Relaxed surfaces of Ge (P42/ncm)

Miller indices refer to the conventional cell with roughly a = 5.4 Å, c = 9.7 Å. A slab's termination, or an adsorbate's site, needn't be the most stable one. Unless it was free, the lattice is the bulk crystal's, which may come from another functional.

A (214) slab (Ge72), relaxed in r2SCAN+rVV10:
72
Lattice="12.0465 0 0 4.8186 13.6086 0 0 0 24.957" pbc="T T F"
Ge 5.392 11.152 6.428
Ge 9.498 12.167 7.301
Ge 5.62 13.326 7.608
Ge 3.051 0.3 8.064
Ge 3.854 7.915 8.211
Ge 3.855 10.359 8.198
Ge 7.283 11.25 8.163
Ge 11.468 4.225 8.364
Ge 11.751 8.473 8.368
Ge 7.872 2.098 8.673
Ge 10.718 6.41 9.122
Ge 12.671 13.333 9.155
Ge 13.457 4.983 9.433
Ge 13.784 7.414 9.437
Ge 11.495 0.314 9.55
Ge 10.226 2.414 9.522
Ge 14.734 12.08 9.599
Ge 10.555 12.186 9.613
Ge 5.33 8.329 10.217
Ge 2.995 1.206 10.333
Ge 11.046 9.893 10.3
Ge 6.978 10.175 10.362
Ge 3.046 3.635 10.657
Ge 6.569 6.242 10.679
Ge 6.717 2.066 10.928
Ge 8.97 6.659 10.897
Ge 5.422 4.154 11.211
Ge 5.028 0.292 11.289
Ge 8.972 9.082 11.299
Ge 0.992 0.334 11.435
Ge 10.285 2.995 11.903
Ge 13.844 7.741 11.885
Ge 14.243 11.62 11.966
Ge 6.196 11.648 12.149
Ge 12.612 9.832 12.152
Ge 4.164 8.331 12.411
Ge 10.292 5.359 12.546
Ge 8.26 2.042 12.808
Ge 1.844 3.859 12.805
Ge 12.259 2.07 12.991
Ge 12.658 5.949 13.071
Ge 4.171 10.695 13.054
Ge 13.463 13.356 13.522
Ge 5.484 4.608 13.658
Ge 9.033 9.536 13.746
Ge 9.428 13.398 13.668
Ge 7.738 11.624 14.029
Ge 5.486 7.031 14.06
Ge 7.887 7.448 14.278
Ge 11.41 10.055 14.3
Ge 7.478 3.515 14.595
Ge 11.46 12.485 14.624
Ge 3.409 3.798 14.657
Ge 9.125 5.361 14.74
Ge 3.901 1.504 15.344
Ge 11.769 1.61 15.358
Ge 4.23 11.276 15.435
Ge 15.007 13.376 15.407
Ge 12.719 6.276 15.52
Ge 13.045 8.707 15.524
Ge 1.785 0.358 15.802
Ge 3.738 7.281 15.835
Ge 6.584 11.592 16.284
Ge 2.704 5.217 16.589
Ge 15.034 9.465 16.593
Ge 10.602 5.775 16.746
Ge 7.173 2.44 16.794
Ge 10.601 3.331 16.759
Ge 11.405 13.39 16.893
Ge 8.836 0.364 17.349
Ge 4.957 1.523 17.656
Ge 9.064 2.538 18.529

A (201) slab (Ge48), relaxed in r2SCAN+rVV10:
48
Lattice="5.3873 0 0 0 19.9575 0 0 0 24.2747" pbc="T T F"
Ge 3.899 2.596 6.721
Ge 2.678 4.569 7.74
Ge 2.742 0.735 7.819
Ge 4.132 6.545 7.824
Ge 1.228 16.655 7.882
Ge 0.89 10.65 7.992
Ge 2.954 18.356 8.429
Ge 0.415 4.876 8.728
Ge 2.296 12.545 8.697
Ge 4.756 2.653 9.152
Ge 4.237 11.214 9.342
Ge 2.052 14.872 9.518
Ge 5.016 17.599 9.591
Ge 1.28 1.18 9.743
Ge 2.371 9.632 9.821
Ge 3.146 7.258 10.056
Ge 1.298 5.783 10.832
Ge 3.962 15.758 10.803
Ge 3.084 2.286 10.986
Ge 0.493 19.307 11.116
Ge 0.43 14.306 11.333
Ge 4.998 12.024 11.519
Ge 4.822 6.905 11.901
Ge 1.427 10.44 11.946
Ge 4.121 0.529 12.329
Ge 2.129 4.064 12.374
Ge 2.304 18.903 12.755
Ge 3.124 16.62 12.942
Ge 3.186 11.62 13.159
Ge 0.39 8.683 13.288
Ge 3.992 5.186 13.443
Ge 1.268 15.169 13.472
Ge 0.453 3.711 14.219
Ge 5.064 1.337 14.453
Ge 3.974 9.789 14.532
Ge 2.322 13.328 14.683
Ge 4.745 16.054 14.757
Ge 1.543 19.712 14.933
Ge 2.063 8.316 15.123
Ge 3.109 6.093 15.547
Ge 4.99 18.382 15.578
Ge 0.261 12.571 15.846
Ge 3.584 0.319 16.283
Ge 3.922 14.271 16.392
Ge 1.439 4.424 16.451
Ge 5.372 6.4 16.535
Ge 0.049 10.234 16.456
Ge 1.205 8.373 17.554

A (001) slab (Ge24), relaxed in r2SCAN+rVV10:
24
Lattice="5.3873 0 0 0 5.3873 0 0 0 31.0531" pbc="T T F"
Ge 0.274 2.409 6.559
Ge 1.892 0.79 7.432
Ge 4.095 1.409 8.274
Ge 1.273 3.975 8.274
Ge 3.131 3.177 9.674
Ge 4.893 4.939 9.674
Ge 0.459 0.465 11.741
Ge 2.218 2.224 11.741
Ge 4.032 1.345 13.113
Ge 1.337 4.038 13.113
Ge 4.911 3.159 14.486
Ge 3.151 4.919 14.483
Ge 0.462 2.221 16.547
Ge 2.223 0.46 16.551
Ge 4.036 1.342 17.92
Ge 1.341 4.034 17.92
Ge 3.156 3.156 19.292
Ge 4.915 4.914 19.292
Ge 0.48 0.441 21.359
Ge 2.242 2.203 21.359
Ge 4.1 1.404 22.759
Ge 1.278 3.97 22.759
Ge 3.481 4.589 23.602
Ge 5.099 2.971 24.474

A (210) slab (Ge60), relaxed in r2SCAN+rVV10:
60
Lattice="9.6083 0 0 0 12.0465 0 0 0 25.5291" pbc="T T F"
Ge 7.647 3.676 7.076
Ge 2.256 4.004 7.169
Ge 3.906 11.215 7.583
Ge 1.117 5.995 7.795
Ge 4.708 8.883 7.931
Ge 0.235 2.912 8.029
Ge 8.637 9.928 8.101
Ge 8.327 5.742 8.415
Ge 2.494 7.866 8.534
Ge 7.07 7.979 8.531
Ge 5.623 0.525 8.654
Ge 5.969 2.93 8.891
Ge 3.81 4.176 9.169
Ge 2.419 11.394 9.614
Ge 0.93 9.394 9.695
Ge 1.023 1.382 9.792
Ge 7.397 11.342 9.761
Ge 3.776 6.529 10.155
Ge 5.797 7.873 10.647
Ge 2.477 3.007 10.884
Ge 8.529 5.062 10.862
Ge 7.229 2.99 10.993
Ge 8.62 0.955 11.108
Ge 5.845 10.246 11.367
Ge 3.752 11.484 11.716
Ge 1.032 4.605 12.054
Ge 2.391 6.606 12.147
Ge 1.022 8.633 12.091
Ge 7.229 6.626 12.21
Ge 3.776 1.786 12.538
Ge 5.832 3.033 12.991
Ge 2.379 10.239 13.319
Ge 8.587 8.232 13.439
Ge 7.217 10.259 13.382
Ge 8.576 0.214 13.475
Ge 5.857 5.381 13.813
Ge 3.763 6.619 14.162
Ge 0.989 3.864 14.421
Ge 2.379 1.829 14.536
Ge 7.132 1.812 14.645
Ge 1.079 11.803 14.667
Ge 3.812 8.992 14.883
Ge 5.833 10.336 15.374
Ge 8.586 3.437 15.737
Ge 2.211 5.524 15.768
Ge 8.678 7.471 15.834
Ge 7.189 5.471 15.915
Ge 5.799 0.642 16.36
Ge 3.64 1.888 16.638
Ge 3.985 4.294 16.875
Ge 2.539 8.886 16.998
Ge 7.114 8.999 16.995
Ge 1.281 11.123 17.114
Ge 0.972 6.937 17.428
Ge 9.373 1.907 17.5
Ge 4.9 7.982 17.598
Ge 8.491 10.87 17.734
Ge 5.703 5.65 17.946
Ge 7.352 0.815 18.36
Ge 1.961 1.143 18.453

A (112) slab (Ge48), relaxed in r2SCAN+rVV10:
48
Lattice="7.6189 0 0 0 12.2624 0 0 0 25.8396" pbc="T T F"
Ge 1.619 3.537 6.387
Ge 6 3.537 6.387
Ge 2.617 1.618 7.613
Ge 5.002 1.618 7.613
Ge 3.809 4.041 7.691
Ge 0 6.611 8.175
Ge 0 4.135 8.316
Ge 3.809 5.42 9.728
Ge 2.623 9.13 9.787
Ge 4.996 9.13 9.787
Ge 1.912 1.067 9.883
Ge 5.707 1.067 9.883
Ge 1.796 6.847 9.903
Ge 5.822 6.847 9.903
Ge 0 2.543 10.255
Ge 1.236 11.027 10.394
Ge 6.383 11.027 10.394
Ge 3.809 1.611 11.338
Ge 3.809 4.011 11.726
Ge 1.244 6.885 12.335
Ge 6.375 6.885 12.335
Ge 0 3.198 12.625
Ge 1.907 10.843 12.763
Ge 5.712 10.843 12.763
Ge 1.902 4.643 13.076
Ge 5.716 4.643 13.076
Ge 3.809 0.025 13.214
Ge 2.566 8.601 13.504
Ge 5.053 8.601 13.504
Ge 0 11.475 14.113
Ge 0 1.612 14.502
Ge 2.574 4.458 15.446
Ge 5.045 4.458 15.446
Ge 3.809 0.68 15.585
Ge 2.013 8.638 15.936
Ge 5.606 8.638 15.936
Ge 1.898 2.156 15.957
Ge 5.721 2.156 15.957
Ge 1.187 6.356 16.053
Ge 6.432 6.356 16.053
Ge 0 10.065 16.112
Ge 3.809 11.351 17.524
Ge 3.809 8.875 17.665
Ge 0 11.445 18.148
Ge 1.193 1.605 18.226
Ge 6.426 1.605 18.226
Ge 2.19 11.949 19.452
Ge 5.429 11.949 19.452

A (112) slab (Ge48), relaxed in r2SCAN+rVV10:
48
Lattice="7.6189 0 0 0 12.2624 0 0 0 25.8396" pbc="T T F"
Ge 1.636 3.563 6.545
Ge 5.983 3.563 6.545
Ge 2.608 1.591 7.63
Ge 5.011 1.591 7.63
Ge 3.809 4.029 7.687
Ge 0 6.577 8.171
Ge 0 4.099 8.383
Ge 3.809 5.447 9.704
Ge 2.636 9.132 9.709
Ge 4.983 9.132 9.709
Ge 1.902 1.011 9.897
Ge 5.717 1.011 9.897
Ge 1.793 6.861 9.887
Ge 5.826 6.861 9.887
Ge 0 2.481 10.289
Ge 1.239 10.981 10.428
Ge 6.38 10.981 10.428
Ge 3.809 1.596 11.315
Ge 3.809 4 11.688
Ge 1.245 6.897 12.314
Ge 6.374 6.897 12.314
Ge 0 3.195 12.632
Ge 1.904 10.832 12.798
Ge 5.715 10.832 12.798
Ge 1.906 4.653 13.042
Ge 5.713 4.653 13.042
Ge 3.809 0.028 13.208
Ge 2.565 8.589 13.525
Ge 5.054 8.589 13.525
Ge 0 11.485 14.152
Ge 0 1.627 14.525
Ge 2.571 4.504 15.412
Ge 5.048 4.504 15.412
Ge 3.809 0.742 15.55
Ge 1.907 2.212 15.943
Ge 5.712 2.212 15.943
Ge 2.016 8.624 15.952
Ge 5.603 8.624 15.952
Ge 1.174 6.354 16.131
Ge 6.445 6.354 16.131
Ge 0 10.038 16.135
Ge 3.809 11.387 17.457
Ge 3.809 8.909 17.668
Ge 1.201 1.632 18.21
Ge 6.418 1.632 18.21
Ge 0 11.456 18.153
Ge 2.173 11.923 19.294
Ge 5.446 11.923 19.294

A (212) slab (Ge60), relaxed in r2SCAN+rVV10:
60
Lattice="11.0156 0 0 -2.6348 11.7548 0 0 0 24.1163" pbc="T T F"
Ge 4.532 6.318 6.938
Ge 2.627 2.185 7.089
Ge 8.343 5.724 7.317
Ge 9.128 1.686 7.367
Ge 0.479 1.134 7.765
Ge 1.274 4.103 7.816
Ge 2.961 10.055 7.751
Ge 9.85 3.944 8.22
Ge 2.421 6.185 8.313
Ge 4.67 8.351 8.253
Ge 6.166 5.177 8.364
Ge 1.514 8.417 8.935
Ge -0.848 8.984 9.079
Ge 4.117 1.668 9.166
Ge 8.418 7.278 9.315
Ge -1.751 11.204 9.516
Ge 8.197 0.84 9.574
Ge 3.247 11.666 9.622
Ge 6.422 8.558 9.924
Ge 5.037 3.776 10.085
Ge 2.979 5.031 10.423
Ge 7.053 10.845 10.464
Ge 2.262 1.148 10.699
Ge -0.916 4.095 10.681
Ge 1.359 3.384 11.26
Ge 8.414 2.464 11.384
Ge 1.686 8.557 11.431
Ge 9.252 6.31 11.453
Ge 2.508 10.824 11.927
Ge 5.598 7.542 12.023
Ge 3.259 6.789 12.093
Ge 6.35 3.507 12.189
Ge 3.078 0.112 12.732
Ge 7.171 5.774 12.685
Ge -0.395 8.02 12.663
Ge 7.499 10.947 12.857
Ge 9.23 1.428 13.417
Ge -1.242 10.236 13.435
Ge 1.804 3.486 13.652
Ge 5.878 9.3 13.693
Ge 3.82 10.554 14.031
Ge 2.435 5.772 14.192
Ge 3.295 1.736 14.542
Ge 5.61 2.665 14.494
Ge -0.407 3.127 14.6
Ge 0.44 7.053 14.801
Ge 7.375 0.908 14.95
Ge 9.706 5.346 15.037
Ge 7.343 5.914 15.181
Ge 6.437 8.146 15.803
Ge 2.691 9.153 15.752
Ge 4.187 5.979 15.863
Ge -0.992 10.387 15.896
Ge 7.583 10.228 16.3
Ge -0.002 1.442 16.351
Ge 5.896 4.275 16.365
Ge 2.364 0.89 16.75
Ge 0.514 8.606 16.799
Ge 8.865 0.391 17.027
Ge 4.326 8.012 17.178

A (102) slab (Ge36), relaxed in r2SCAN+rVV10:
36
Lattice="5.3873 0 0 0 14.4366 0 0 0 22.8639" pbc="T T F"
Ge 0.442 6.37 6.77
Ge 2.252 13.588 6.77
Ge 1.725 1.445 7.432
Ge 0.969 8.663 7.432
Ge 3.248 3.306 7.466
Ge 4.833 10.524 7.466
Ge 2.258 5.424 8.25
Ge 0.436 12.642 8.25
Ge 4.958 1.971 8.596
Ge 4.177 6.948 8.641
Ge 3.123 9.19 8.596
Ge 3.904 14.167 8.641
Ge 1.405 4.956 10.508
Ge 1.288 12.174 10.508
Ge 0.524 2.691 10.754
Ge 2.17 9.91 10.754
Ge 4.975 6.548 10.927
Ge 3.106 13.766 10.927
Ge 2.282 1.398 11.937
Ge 0.412 8.616 11.937
Ge 3.218 5.254 12.11
Ge 4.863 12.473 12.11
Ge 4.099 2.99 12.356
Ge 3.982 10.208 12.356
Ge 1.483 0.997 14.223
Ge 1.211 8.215 14.223
Ge 2.264 5.974 14.268
Ge 0.43 13.192 14.268
Ge 4.952 2.521 14.614
Ge 3.129 9.74 14.614
Ge 0.554 4.64 15.398
Ge 4.418 6.5 15.432
Ge 2.14 11.858 15.398
Ge 3.663 13.719 15.432
Ge 3.136 1.575 16.094
Ge 4.945 8.794 16.094

A (111) slab (Ge36), relaxed in r2SCAN+rVV10:
36
Lattice="7.6189 0 0 3.8094 10.3359 0 0 0 22.9701" pbc="T T F"
Ge 7.619 5.623 6.721
Ge 3.809 7.424 7.29
Ge 1.739 4.116 7.487
Ge 5.88 4.116 7.487
Ge 6.478 10.328 7.905
Ge 8.76 10.328 7.905
Ge 1.23 1.886 8.284
Ge 6.389 1.886 8.284
Ge 3.809 5.157 8.3
Ge 5.599 8.255 8.789
Ge 9.639 8.255 8.789
Ge 7.619 6.846 8.932
Ge 3.809 3.997 10.507
Ge 1.878 2.495 10.594
Ge 5.741 2.495 10.594
Ge 5.051 8.925 11.11
Ge 10.187 8.925 11.11
Ge 7.619 5.911 11.234
Ge 7.619 3.529 11.736
Ge 2.568 0.515 11.86
Ge 5.051 0.515 11.86
Ge 5.741 6.945 12.377
Ge 9.496 6.945 12.377
Ge 3.809 5.443 12.463
Ge 7.619 2.594 14.038
Ge 2.02 1.185 14.181
Ge 5.599 1.185 14.181
Ge 3.809 4.283 14.671
Ge 6.389 7.554 14.686
Ge 8.849 7.554 14.686
Ge 4.95 9.448 15.065
Ge 10.287 9.448 15.065
Ge 5.88 5.324 15.483
Ge 9.358 5.324 15.483
Ge 3.809 2.016 15.681
Ge 7.619 3.817 16.249

A (223) slab (Ge84), relaxed in r2SCAN+rVV10:
84
Lattice="7.6189 0 0 3.8094 22.3581 0 0 0 26.1782" pbc="T T F"
Ge 5.998 4.488 6.519
Ge 1.641 4.494 6.57
Ge 3.843 5.103 7.649
Ge 7.62 7.722 7.752
Ge 2.632 2.678 7.883
Ge 5.034 2.678 7.88
Ge 7.636 5.313 8.335
Ge 2.608 10.386 8.328
Ge 7.621 16.076 8.6
Ge 5.869 14.494 9.106
Ge 9.357 14.48 9.115
Ge 4.817 10.408 9.219
Ge 3.8 6.79 9.437
Ge 5.825 8.198 9.415
Ge 1.824 8.273 9.391
Ge 3.795 17.857 9.355
Ge 8.928 12.116 9.516
Ge 6.448 12.175 9.51
Ge 8.84 20.676 9.881
Ge 3.805 15.458 10.008
Ge 1.902 2.391 10.193
Ge 5.747 2.368 10.195
Ge 7.625 3.909 10.403
Ge 6.599 20.722 10.667
Ge 7.627 17.1 10.891
Ge 5.605 18.512 10.928
Ge 9.615 18.564 10.919
Ge 6.327 0.117 10.969
Ge 1.202 0.176 10.961
Ge 3.824 3.175 11.495
Ge 3.819 5.605 11.581
Ge 6.389 8.541 11.81
Ge 8.881 8.55 11.792
Ge 5.751 12.485 11.89
Ge 9.516 12.475 11.891
Ge 3.818 13.988 12.022
Ge 7.619 4.935 12.62
Ge 1.915 6.428 12.845
Ge 5.715 6.438 12.845
Ge 2.578 10.332 12.856
Ge 5.067 10.327 12.863
Ge 7.602 15.794 13.015
Ge 7.636 13.345 13.164
Ge 5.713 0.342 13.333
Ge 1.894 0.353 13.333
Ge 5.041 18.807 13.322
Ge 10.171 18.812 13.315
Ge 3.81 1.846 13.558
Ge 3.801 15.151 14.156
Ge 5.721 16.664 14.287
Ge 9.487 16.653 14.288
Ge 6.356 20.588 14.386
Ge 8.848 20.598 14.369
Ge 7.61 1.176 14.598
Ge 7.604 3.605 14.684
Ge 2.608 6.605 15.217
Ge 5.101 6.664 15.209
Ge 2.014 10.627 15.25
Ge 5.623 10.575 15.259
Ge 7.611 12.039 15.287
Ge 8.638 8.416 15.511
Ge 3.803 2.871 15.775
Ge 1.907 4.39 15.985
Ge 5.682 4.413 15.983
Ge 3.814 13.681 16.171
Ge 6.398 8.463 16.297
Ge 6.31 17.023 16.663
Ge 8.79 16.964 16.668
Ge 3.819 22.349 16.742
Ge 3.824 11.281 16.823
Ge 5.795 20.866 16.787
Ge 9.413 20.941 16.763
Ge 10.421 18.731 16.959
Ge 9.369 14.645 17.072
Ge 5.881 14.659 17.063
Ge 7.617 13.063 17.578
Ge 3.792 1.467 17.843
Ge 5.011 18.752 17.85
Ge 1.178 4.103 18.295
Ge 6.394 4.103 18.298
Ge 7.618 21.417 18.426
Ge 7.585 1.678 18.529
Ge 2.169 2.287 19.609
Ge 5.43 2.292 19.659

A (223) slab (Ge84), relaxed in r2SCAN+rVV10:
84
Lattice="7.6189 0 0 3.8094 22.3581 0 0 0 26.1782" pbc="T T F"
Ge 1.641 4.512 6.623
Ge 5.99 4.486 6.609
Ge 3.825 5.112 7.6
Ge 7.639 7.691 7.737
Ge 2.609 2.67 7.887
Ge 5.019 2.661 7.899
Ge 7.616 5.275 8.348
Ge 2.616 10.4 8.315
Ge 7.623 16.089 8.61
Ge 5.872 14.502 9.109
Ge 9.359 14.491 9.115
Ge 4.828 10.406 9.188
Ge 3.803 6.808 9.392
Ge 5.836 8.2 9.373
Ge 1.825 8.289 9.357
Ge 3.797 17.87 9.378
Ge 8.93 12.127 9.497
Ge 6.45 12.181 9.493
Ge 8.837 20.676 9.924
Ge 3.806 15.466 10.011
Ge 5.744 2.343 10.212
Ge 1.895 2.372 10.204
Ge 7.619 3.877 10.415
Ge 6.596 20.721 10.697
Ge 7.628 17.1 10.907
Ge 9.614 18.565 10.944
Ge 6.331 0.108 11.007
Ge 1.202 0.17 11.003
Ge 5.607 18.512 10.954
Ge 3.821 3.159 11.487
Ge 3.821 5.595 11.533
Ge 6.389 8.538 11.773
Ge 8.883 8.55 11.758
Ge 5.755 12.487 11.874
Ge 9.519 12.479 11.875
Ge 3.821 13.991 12.02
Ge 7.62 4.933 12.614
Ge 1.92 6.425 12.803
Ge 5.712 6.435 12.806
Ge 2.578 10.331 12.829
Ge 5.069 10.324 12.835
Ge 7.601 15.793 13.026
Ge 7.637 13.346 13.153
Ge 5.041 18.807 13.349
Ge 10.169 18.814 13.343
Ge 5.716 0.345 13.372
Ge 1.89 0.356 13.375
Ge 3.809 1.848 13.565
Ge 3.798 15.148 14.158
Ge 5.719 16.66 14.303
Ge 9.483 16.652 14.304
Ge 6.355 20.589 14.42
Ge 8.848 20.601 14.405
Ge 7.608 1.185 14.645
Ge 7.608 3.622 14.691
Ge 2.608 6.611 15.175
Ge 5.097 6.673 15.171
Ge 2.012 10.627 15.224
Ge 5.623 10.574 15.234
Ge 7.61 12.039 15.271
Ge 8.642 8.418 15.481
Ge 3.809 2.903 15.763
Ge 1.914 4.409 15.974
Ge 5.684 4.438 15.966
Ge 3.812 13.673 16.167
Ge 6.401 8.463 16.254
Ge 6.308 17.012 16.681
Ge 8.788 16.958 16.685
Ge 3.822 11.269 16.8
Ge 5.794 20.85 16.821
Ge 9.402 20.939 16.805
Ge 3.816 22.331 16.786
Ge 10.41 18.732 16.99
Ge 5.879 14.648 17.063
Ge 9.366 14.637 17.069
Ge 7.615 13.05 17.568
Ge 3.812 1.506 17.83
Ge 5.003 18.739 17.864
Ge 1.2 4.111 18.291
Ge 6.409 4.12 18.28
Ge 7.598 21.448 18.441
Ge 7.603 1.669 18.578
Ge 2.169 2.269 19.555
Ge 5.438 2.295 19.569

A (214) slab (Ge72), relaxed in r2SCAN+rVV10:
72
Lattice="12.0465 0 0 4.8186 13.6086 0 0 0 24.0514" pbc="T T F"
Ge 6.702 8.611 6.869
Ge 14.93 9.98 6.929
Ge 13.508 7.617 7.221
Ge 4.295 7.732 7.575
Ge 5.194 10.342 7.637
Ge 9.274 5.05 7.66
Ge 5.674 1.741 8.02
Ge 11.654 1.583 8.347
Ge 7.884 2.996 8.33
Ge 13.171 5.529 8.526
Ge 10.496 12.702 8.499
Ge 10.11 10.198 8.574
Ge 9.351 1.085 8.716
Ge 11.219 4.004 8.911
Ge 8.04 8.82 9.021
Ge 12.173 8.915 9.111
Ge 13.941 10.575 9.112
Ge 12.855 12.724 9.242
Ge 8.683 6.489 9.658
Ge 4.208 2.607 9.805
Ge 3.044 4.792 9.795
Ge 4.548 6.732 9.827
Ge 5.416 11.467 9.838
Ge 0.639 0.306 10.237
Ge 6.578 3.216 10.473
Ge 9.136 12.317 10.607
Ge 6.603 5.703 10.694
Ge 7.433 10.492 10.81
Ge 2.991 0.776 10.898
Ge 15.495 10.561 10.972
Ge 11.393 4.329 11.39
Ge 11.729 8.247 11.427
Ge 10.146 6.414 11.632
Ge 3.763 8.237 11.596
Ge 12.76 13.197 11.648
Ge 1.736 4.879 11.883
Ge 7.901 1.986 12.169
Ge 11.537 0.452 12.419
Ge 13.742 7.277 12.403
Ge 10.693 12.237 12.455
Ge 14.774 12.227 12.624
Ge 10.291 2.537 12.662
Ge 11.008 9.914 13.079
Ge 6.646 6.089 13.153
Ge 7.023 9.982 13.241
Ge 3.034 1.162 13.357
Ge 5.32 8.157 13.444
Ge 3.059 3.65 13.578
Ge 8.998 6.56 13.815
Ge 5.089 0.133 14.225
Ge 5.43 4.259 14.246
Ge 9.04 9.008 14.213
Ge 6.594 2.074 14.256
Ge 0.955 0.376 14.394
Ge 13.647 7.75 14.81
Ge 12.562 9.899 14.939
Ge 14.329 11.559 14.941
Ge 6.416 11.654 15.03
Ge 10.465 2.861 15.14
Ge 12.332 5.781 15.335
Ge 8.513 1.336 15.526
Ge 4.346 10.276 15.478
Ge 3.959 7.772 15.552
Ge 1.753 3.869 15.722
Ge 10.029 5.283 15.704
Ge 3.963 5.124 16.031
Ge 12.41 1.816 16.391
Ge 9.261 10.132 16.415
Ge 10.161 12.742 16.476
Ge 12.994 12.857 16.831
Ge 11.572 10.494 17.123
Ge 7.754 11.863 17.183

A (221) slab (Ge72), relaxed in r2SCAN+rVV10:
72
Lattice="7.6189 0 0 3.8094 19.5906 0 0 0 24.9378" pbc="T T F"
Ge 7.619 7.3 6.988
Ge 3.809 9.239 6.97
Ge 2.584 12.942 7.849
Ge 5.035 12.942 7.849
Ge 1.787 5.962 7.858
Ge 5.832 5.962 7.858
Ge 2.105 10.522 8.241
Ge 5.513 10.522 8.241
Ge 7.619 16.484 8.434
Ge 3.809 7.213 8.472
Ge 7.619 9.264 8.545
Ge 3.809 18.426 8.809
Ge 1.243 3.822 8.871
Ge 6.376 3.822 8.871
Ge 2.649 1.831 8.967
Ge 4.97 1.831 8.967
Ge 5.802 14.931 9.125
Ge 9.436 14.931 9.125
Ge 3.809 16.186 9.905
Ge 5.637 19.453 10.155
Ge 9.601 19.453 10.155
Ge 2.591 11.288 10.546
Ge 5.028 11.288 10.546
Ge 7.619 17.979 10.497
Ge 3.809 6.335 10.811
Ge 7.619 8.409 10.931
Ge 6.391 13.286 10.873
Ge 8.847 13.286 10.873
Ge 1.872 4.862 11.045
Ge 5.747 4.862 11.045
Ge 7.619 6.143 11.921
Ge 1.905 9.47 12.001
Ge 5.714 9.47 12.001
Ge 1.25 1.085 12.262
Ge 6.368 1.085 12.262
Ge 3.809 15.78 12.387
Ge 3.809 8.05 12.55
Ge 2.559 3.155 12.676
Ge 5.06 3.155 12.676
Ge 5.714 14.36 12.937
Ge 9.524 14.36 12.937
Ge 7.619 17.687 13.017
Ge 5.747 18.968 13.893
Ge 9.49 18.968 13.893
Ge 7.619 15.421 14.007
Ge 6.391 10.544 14.064
Ge 8.847 10.544 14.064
Ge 3.809 17.495 14.127
Ge 7.619 5.851 14.441
Ge 2.591 12.543 14.392
Ge 5.028 12.543 14.392
Ge 1.982 4.377 14.783
Ge 5.637 4.377 14.783
Ge 3.809 7.645 15.033
Ge 1.817 8.9 15.813
Ge 5.802 8.9 15.813
Ge 1.16 2.409 15.971
Ge 6.459 2.409 15.971
Ge 2.566 0.418 16.067
Ge 5.053 0.418 16.067
Ge 3.809 5.404 16.129
Ge 7.619 14.566 16.393
Ge 7.619 7.346 16.503
Ge 3.809 16.617 16.466
Ge 5.513 13.308 16.697
Ge 9.724 13.308 16.697
Ge 2.584 10.888 17.089
Ge 5.035 10.888 17.089
Ge 5.832 17.868 17.08
Ge 9.406 17.868 17.08
Ge 7.619 16.53 17.95
Ge 3.809 14.591 17.968

A (321) slab (Ge84), relaxed in r2SCAN+rVV10:
84
Lattice="12.2624 0 0 0.4281 15.4031 0 0 0 24.2964" pbc="T T F"
Ge 9.342 3.495 6.917
Ge 10.226 7.457 6.926
Ge 8.204 15.029 7.409
Ge 0.503 2.289 7.7
Ge 9.322 11.056 7.714
Ge 7.545 4.763 7.927
Ge 8.067 7.183 8.084
Ge 1.951 13.543 8.188
Ge 0.329 4.603 8.312
Ge 9.874 13.362 8.283
Ge 11.025 9.326 8.425
Ge 8.888 1.623 8.507
Ge 10.197 5.423 8.502
Ge 3.011 7.943 8.52
Ge 2.623 1.974 8.779
Ge 1.159 9.436 8.946
Ge 6.087 14.614 8.923
Ge 12.012 14.275 9.186
Ge 11.194 1.289 9.334
Ge 2.189 5.785 9.385
Ge 3.619 15.072 9.425
Ge 6.079 12.327 9.667
Ge 3.764 3.883 9.775
Ge 1.99 11.593 9.755
Ge 6.243 3.982 9.89
Ge 8.33 11.52 9.99
Ge 6.865 7.903 10.176
Ge 4.488 8.584 10.415
Ge 7.635 2.04 10.56
Ge 4.239 11.035 10.595
Ge 10.591 8.575 10.739
Ge 10.621 6.133 10.857
Ge 7.311 15.145 11.035
Ge 8.392 9.456 11.288
Ge 0.703 5.688 11.371
Ge 6.896 5.792 11.405
Ge 11.324 13.537 11.448
Ge 8.89 13.306 11.619
Ge 11.383 2.06 11.716
Ge 3.243 0.393 11.828
Ge 0.612 11.648 11.825
Ge 3.118 2.848 11.944
Ge 9.144 2.804 12.352
Ge 9.019 5.26 12.468
Ge 12.078 9.408 12.472
Ge 0.88 3.593 12.581
Ge 3.801 7.75 12.677
Ge 1.367 7.519 12.848
Ge 5.795 15.264 12.891
Ge 11.988 15.368 12.926
Ge 4.299 11.6 13.009
Ge 5.379 5.911 13.262
Ge 2.07 14.923 13.44
Ge 2.099 12.481 13.557
Ge 4.628 3.613 13.737
Ge 8.452 10.02 13.702
Ge 8.203 12.472 13.881
Ge 5.826 13.153 14.12
Ge 4.361 9.535 14.306
Ge 6.019 1.671 14.406
Ge 8.498 1.77 14.522
Ge 10.701 9.462 14.542
Ge 6.611 8.729 14.629
Ge 9.071 5.984 14.871
Ge 10.501 15.271 14.911
Ge 1.068 4.364 14.962
Ge 0.679 6.781 15.111
Ge 6.603 6.442 15.373
Ge 11.532 11.619 15.351
Ge 9.64 3.679 15.518
Ge 2.066 0.229 15.794
Ge 3.375 4.03 15.79
Ge 9.68 13.113 15.776
Ge 1.666 11.73 15.871
Ge 11.933 1.049 15.985
Ge 2.816 7.694 16.014
Ge 10.74 7.513 16.109
Ge 4.623 13.873 16.212
Ge 4.717 0.89 16.369
Ge 11.759 3.363 16.596
Ge 3.369 10 16.582
Ge 4.486 6.027 16.887
Ge 2.92 2.158 17.38
Ge 2.465 13.599 17.371
